Relaxed structures from a DFT study of the etch step (*Ge)SiCl3 + Cl(g) → *Ge• + SiCl4(g) (Cl• breaking the last Si-Ge back bond, from the Si side; once the site has reacted with 2 Cl2; Ge in place of two of the site's Si neighbours) on Si(100)-(2×1), with one Cl on each dimer atom

They can include metastable forms and reference structures, such as a clean host or a free molecule. Learned potentials proposed many of the starting structures, and made any amorphous part.

A slab (Cl13Ge2H16Si54, net moment 1 μB), relaxed in r2SCAN+rVV10 with the first 32 atoms held:
85
Lattice="10.8715 0 0 0 10.8715 0 0 0 27.5" pbc="T T F"
H 0.805 0.805 6.004
H 6.24 0.804 6
H 1.913 1.913 6.004
H 7.35 1.914 6
H 3.523 3.523 6.004
H 8.958 3.522 6
H 4.63 4.63 6.004
H 10.068 4.632 6
H 0.804 6.24 6
H 6.241 6.241 6.004
H 1.914 7.35 6
H 7.348 7.348 6.004
H 3.522 8.958 6
H 8.959 8.959 6.004
H 4.632 10.068 6
H 10.066 10.066 6.004
Si 0 0 6.927
Si 5.436 0 6.927
Si 2.718 2.718 6.927
Si 8.154 2.718 6.927
Si 0 5.436 6.927
Si 5.436 5.436 6.927
Si 2.718 8.154 6.927
Si 8.154 8.154 6.927
Si 4.077 1.359 8.286
Si 9.513 1.359 8.286
Si 1.359 4.077 8.286
Si 6.795 4.077 8.286
Si 4.077 6.795 8.286
Si 9.513 6.795 8.286
Si 1.359 9.513 8.286
Si 6.795 9.513 8.286
Si 8.145 0.02 9.637
Si 10.858 2.725 9.63
Si 8.101 5.449 9.628
Si 2.712 5.46 9.648
Si 0.055 8.126 9.642
Si 5.409 8.151 9.643
Si 5.46 2.711 9.65
Si 2.745 10.846 9.666
Si 9.415 4.044 10.948
Si 9.563 9.531 10.9
Si 1.398 1.403 10.961
Si 4.129 4.138 10.955
Si 6.739 6.799 11.005
Si 6.784 1.343 11.06
Si 1.409 6.804 11.093
Si 4.058 9.432 11.083
Si 10.737 5.443 12.23
Si 8.175 8.196 12.202
Si 2.819 2.776 12.276
Si 0.062 10.867 12.254
Si 8.14 2.708 12.447
Si 5.394 5.449 12.438
Si 5.445 10.79 12.401
Si 2.77 8.107 12.617
Ge 1.144 3.961 13.542
Si 4.03 1.3 13.643
Si 9.464 6.849 13.604
Si 9.576 1.279 13.667
Si 6.958 9.519 13.697
Si 6.768 4.118 13.78
Si 1.325 9.565 13.78
Ge 4.225 6.785 14.149
Si 0.446 2.164 14.917
Si 7.807 5.892 14.942
Si 10.372 8.6 14.881
Si 8.773 10.376 14.927
Si 2.205 0.539 14.954
Si 5.298 2.708 14.976
Cl 1.299 5.675 14.992
Si 6.272 7.747 15.025
Cl 3.609 3.569 15.838
Cl 6.27 1.785 16.499
Si 3.571 6.298 16.565
Cl 0.077 2.812 16.815
Cl 8.569 5.314 16.754
Cl 10.705 8.089 16.838
Cl 3.21 8.297 16.824
Cl 8.827 0.035 16.916
Cl 2.686 0.421 16.942
Cl 6.481 8.666 16.874
Cl 5.374 5.745 17.412
Cl 2.275 5.494 17.951
Cl 5.25 9.867 19.17

A slab (Cl13Ge2H16Si54, net moment 1 μB), relaxed in r2SCAN+rVV10 with the first 32 atoms held:
85
Lattice="10.8715 0 0 0 10.8715 0 0 0 27.5" pbc="T T F"
H 0.805 0.805 6.004
H 6.24 0.804 6
H 1.913 1.913 6.004
H 7.35 1.914 6
H 3.523 3.523 6.004
H 8.958 3.522 6
H 4.63 4.63 6.004
H 10.068 4.632 6
H 0.804 6.24 6
H 6.241 6.241 6.004
H 1.914 7.35 6
H 7.348 7.348 6.004
H 3.522 8.958 6
H 8.959 8.959 6.004
H 4.632 10.068 6
H 10.066 10.066 6.004
Si 0 0 6.927
Si 5.436 0 6.927
Si 2.718 2.718 6.927
Si 8.154 2.718 6.927
Si 0 5.436 6.927
Si 5.436 5.436 6.927
Si 2.718 8.154 6.927
Si 8.154 8.154 6.927
Si 4.077 1.359 8.286
Si 9.513 1.359 8.286
Si 1.359 4.077 8.286
Si 6.795 4.077 8.286
Si 4.077 6.795 8.286
Si 9.513 6.795 8.286
Si 1.359 9.513 8.286
Si 6.795 9.513 8.286
Si 8.145 0.02 9.637
Si 10.857 2.725 9.63
Si 8.1 5.45 9.628
Si 2.712 5.46 9.648
Si 0.055 8.126 9.642
Si 5.409 8.151 9.644
Si 5.46 2.711 9.65
Si 2.745 10.845 9.667
Si 9.414 4.044 10.947
Si 9.563 9.531 10.899
Si 1.398 1.403 10.959
Si 4.129 4.139 10.955
Si 6.74 6.799 11.008
Si 6.783 1.342 11.059
Si 1.411 6.805 11.093
Si 4.058 9.431 11.083
Si 10.737 5.444 12.227
Si 8.175 8.199 12.204
Si 2.818 2.775 12.274
Si 0.061 10.867 12.252
Si 8.14 2.706 12.445
Si 5.394 5.448 12.441
Si 5.444 10.79 12.401
Si 2.772 8.106 12.62
Ge 1.144 3.962 13.539
Si 4.028 1.299 13.642
Si 9.466 6.851 13.603
Si 9.575 1.278 13.666
Si 6.958 9.522 13.7
Si 6.767 4.112 13.78
Si 1.324 9.566 13.777
Ge 4.228 6.785 14.156
Si 0.444 2.166 14.915
Si 7.812 5.885 14.936
Si 10.373 8.601 14.882
Si 8.774 10.378 14.93
Si 2.201 0.539 14.952
Si 5.294 2.706 14.976
Cl 1.303 5.678 14.985
Si 6.283 7.745 15.024
Cl 3.602 3.569 15.832
Cl 6.259 1.778 16.499
Si 3.587 6.301 16.573
Cl 8.578 5.314 16.749
Cl 0.079 2.817 16.812
Cl 10.725 8.096 16.837
Cl 3.257 8.305 16.847
Cl 8.828 0.043 16.917
Cl 2.677 0.421 16.942
Cl 6.544 8.612 16.892
Cl 5.38 5.715 17.415
Cl 2.273 5.507 17.946
Cl 5.35 10.003 19.087

A slab (Cl13Ge2H16Si54, net moment 1 μB), relaxed in r2SCAN+rVV10 with the first 32 atoms held:
85
Lattice="10.8715 0 0 0 10.8715 0 0 0 27.5" pbc="T T F"
H 0.805 0.805 6.004
H 6.24 0.804 6
H 1.913 1.913 6.004
H 7.35 1.914 6
H 3.523 3.523 6.004
H 8.958 3.522 6
H 4.63 4.63 6.004
H 10.068 4.632 6
H 0.804 6.24 6
H 6.241 6.241 6.004
H 1.914 7.35 6
H 7.348 7.348 6.004
H 3.522 8.958 6
H 8.959 8.959 6.004
H 4.632 10.068 6
H 10.066 10.066 6.004
Si 0 0 6.927
Si 5.436 0 6.927
Si 2.718 2.718 6.927
Si 8.154 2.718 6.927
Si 0 5.436 6.927
Si 5.436 5.436 6.927
Si 2.718 8.154 6.927
Si 8.154 8.154 6.927
Si 4.077 1.359 8.286
Si 9.513 1.359 8.286
Si 1.359 4.077 8.286
Si 6.795 4.077 8.286
Si 4.077 6.795 8.286
Si 9.513 6.795 8.286
Si 1.359 9.513 8.286
Si 6.795 9.513 8.286
Si 8.145 0.022 9.637
Si 10.858 2.725 9.632
Si 8.102 5.448 9.628
Si 2.711 5.459 9.647
Si 0.055 8.126 9.64
Si 5.409 8.153 9.642
Si 5.46 2.711 9.65
Si 2.744 10.846 9.668
Si 9.563 9.529 10.896
Si 1.397 1.403 10.964
Si 9.416 4.043 10.953
Si 4.128 4.138 10.954
Si 6.741 6.802 11.001
Si 6.785 1.345 11.062
Si 1.406 6.801 11.091
Si 4.058 9.431 11.084
Si 10.738 5.443 12.236
Si 8.179 8.195 12.198
Si 2.819 2.776 12.279
Si 0.056 10.866 12.254
Si 5.391 5.455 12.43
Si 5.45 10.787 12.401
Si 8.138 2.712 12.454
Si 2.767 8.1 12.613
Ge 1.14 3.954 13.549
Si 4.036 1.299 13.642
Si 9.461 6.849 13.604
Si 9.569 1.273 13.672
Si 6.955 9.504 13.693
Si 6.768 4.14 13.779
Si 1.323 9.56 13.773
Ge 4.229 6.793 14.148
Si 2.21 0.529 14.945
Si 0.444 2.149 14.919
Si 10.37 8.597 14.881
Si 8.764 10.365 14.925
Si 5.301 2.722 14.964
Cl 1.276 5.656 15.024
Si 7.796 5.92 14.952
Si 6.253 7.768 15.046
Cl 3.588 3.545 15.84
Cl 6.292 1.826 16.495
Si 3.54 6.187 16.531
Cl 0.075 2.782 16.822
Cl 8.568 5.315 16.754
Cl 10.687 8.09 16.842
Cl 3.14 8.217 16.78
Cl 8.793 0.003 16.92
Cl 2.697 0.374 16.932
Cl 6.33 8.685 16.891
Cl 5.362 5.712 17.387
Cl 2.275 5.438 17.976
Cl 3.53 8.797 19.411

A slab (Cl9Ge2H16Si53), relaxed in r2SCAN+rVV10 with the first 32 atoms held:
80
Lattice="10.8715 0 0 0 10.8715 0 0 0 27.5" pbc="T T F"
H 0.805 0.805 6.004
H 6.24 0.804 6
H 1.913 1.913 6.004
H 7.35 1.914 6
H 3.523 3.523 6.004
H 8.958 3.522 6
H 4.63 4.63 6.004
H 10.068 4.632 6
H 0.804 6.24 6
H 6.241 6.241 6.004
H 1.914 7.35 6
H 7.348 7.348 6.004
H 3.522 8.958 6
H 8.959 8.959 6.004
H 4.632 10.068 6
H 10.066 10.066 6.004
Si 0 0 6.927
Si 5.436 0 6.927
Si 2.718 2.718 6.927
Si 8.154 2.718 6.927
Si 0 5.436 6.927
Si 5.436 5.436 6.927
Si 2.718 8.154 6.927
Si 8.154 8.154 6.927
Si 4.077 1.359 8.286
Si 9.513 1.359 8.286
Si 1.359 4.077 8.286
Si 6.795 4.077 8.286
Si 4.077 6.795 8.286
Si 9.513 6.795 8.286
Si 1.359 9.513 8.286
Si 6.795 9.513 8.286
Si 2.735 0 9.635
Si 10.86 2.731 9.635
Si 8.152 5.42 9.633
Si 2.697 5.457 9.638
Si 0.013 8.141 9.645
Si 5.422 8.165 9.636
Si 8.135 0.018 9.652
Si 5.468 2.686 9.651
Si 1.369 1.379 10.949
Si 4.08 4.074 10.916
Si 6.774 6.784 10.949
Si 9.476 4.041 11.026
Si 4.111 9.546 11.029
Si 9.51 9.514 10.95
Si 6.803 1.349 11.104
Si 1.357 6.797 11.062
Si 0.002 0.02 12.261
Si 2.761 2.724 12.264
Si 5.43 5.393 12.265
Si 8.131 8.152 12.262
Si 10.786 5.432 12.369
Si 2.722 8.234 12.374
Si 8.176 2.697 12.501
Si 5.456 10.848 12.502
Ge 1.241 3.929 13.646
Si 4.016 1.405 13.736
Si 6.749 4.137 13.736
Si 9.435 6.824 13.686
Ge 4.229 6.911 13.652
Si 1.33 9.589 13.687
Si 9.587 1.259 13.796
Si 6.896 9.438 13.797
Cl 2.451 5.673 14.751
Si 10.486 8.539 14.861
Si 2.234 0.477 14.961
Si 0.502 2.141 15.031
Si 7.677 5.919 14.961
Si 6.015 7.652 15.034
Si 8.795 10.232 14.988
Si 5.365 2.79 15.061
Cl 6.609 1.542 16.116
Cl 4.354 3.805 16.528
Cl 0.228 7.926 16.731
Cl 0.053 2.716 16.95
Cl 8.202 5.354 16.871
Cl 2.797 10.828 16.872
Cl 5.443 8.103 16.953
Cl 8.654 10.375 17.049

A slab (Cl9Ge2H16Si53, net moment 1 μB), relaxed in r2SCAN+rVV10 with the first 32 atoms held:
80
Lattice="10.8715 0 0 0 10.8715 0 0 0 27.5" pbc="T T F"
H 0.805 0.805 6.004
H 6.24 0.804 6
H 1.913 1.913 6.004
H 7.35 1.914 6
H 3.523 3.523 6.004
H 8.958 3.522 6
H 4.63 4.63 6.004
H 10.068 4.632 6
H 0.804 6.24 6
H 6.241 6.241 6.004
H 1.914 7.35 6
H 7.348 7.348 6.004
H 3.522 8.958 6
H 8.959 8.959 6.004
H 4.632 10.068 6
H 10.066 10.066 6.004
Si 0 0 6.927
Si 5.436 0 6.927
Si 2.718 2.718 6.927
Si 8.154 2.718 6.927
Si 0 5.436 6.927
Si 5.436 5.436 6.927
Si 2.718 8.154 6.927
Si 8.154 8.154 6.927
Si 4.077 1.359 8.286
Si 9.513 1.359 8.286
Si 1.359 4.077 8.286
Si 6.795 4.077 8.286
Si 4.077 6.795 8.286
Si 9.513 6.795 8.286
Si 1.359 9.513 8.286
Si 6.795 9.513 8.286
Si 8.135 0.016 9.65
Si 5.465 2.685 9.647
Si 10.865 2.728 9.637
Si 8.152 5.422 9.624
Si 2.697 5.456 9.639
Si 0.017 8.136 9.643
Si 5.418 8.169 9.642
Si 2.734 0.005 9.659
Si 4.096 4.087 10.912
Si 6.791 6.793 10.94
Si 9.517 9.515 10.942
Si 1.378 1.406 10.987
Si 9.464 4.035 11.003
Si 6.791 1.337 11.095
Si 1.353 6.789 11.064
Si 4.086 9.518 11.057
Si 0.011 0.006 12.269
Si 2.782 2.788 12.315
Si 5.444 5.408 12.258
Si 10.763 5.428 12.349
Si 8.14 8.162 12.269
Si 2.729 8.165 12.428
Si 8.177 2.682 12.476
Si 5.441 10.838 12.5
Si 4.018 1.406 13.742
Ge 1.202 3.98 13.701
Si 6.775 4.133 13.7
Ge 4.178 6.779 13.715
Si 9.44 6.824 13.694
Si 1.332 9.563 13.699
Si 9.552 1.225 13.783
Si 6.874 9.432 13.802
Si 10.462 8.556 14.89
Si 2.227 0.471 14.961
Si 0.459 2.116 15.01
Si 5.368 2.824 15.034
Si 7.674 5.913 14.953
Si 5.978 7.625 15.002
Si 8.75 10.233 14.998
Cl 1.753 5.539 15.177
Cl 6.56 1.632 16.2
Cl 4.312 3.98 16.353
Cl 0.159 8.053 16.803
Cl 0.028 2.666 16.937
Cl 8.201 5.353 16.862
Cl 5.463 8.085 16.941
Cl 2.788 10.862 16.882
Cl 8.589 10.413 17.051
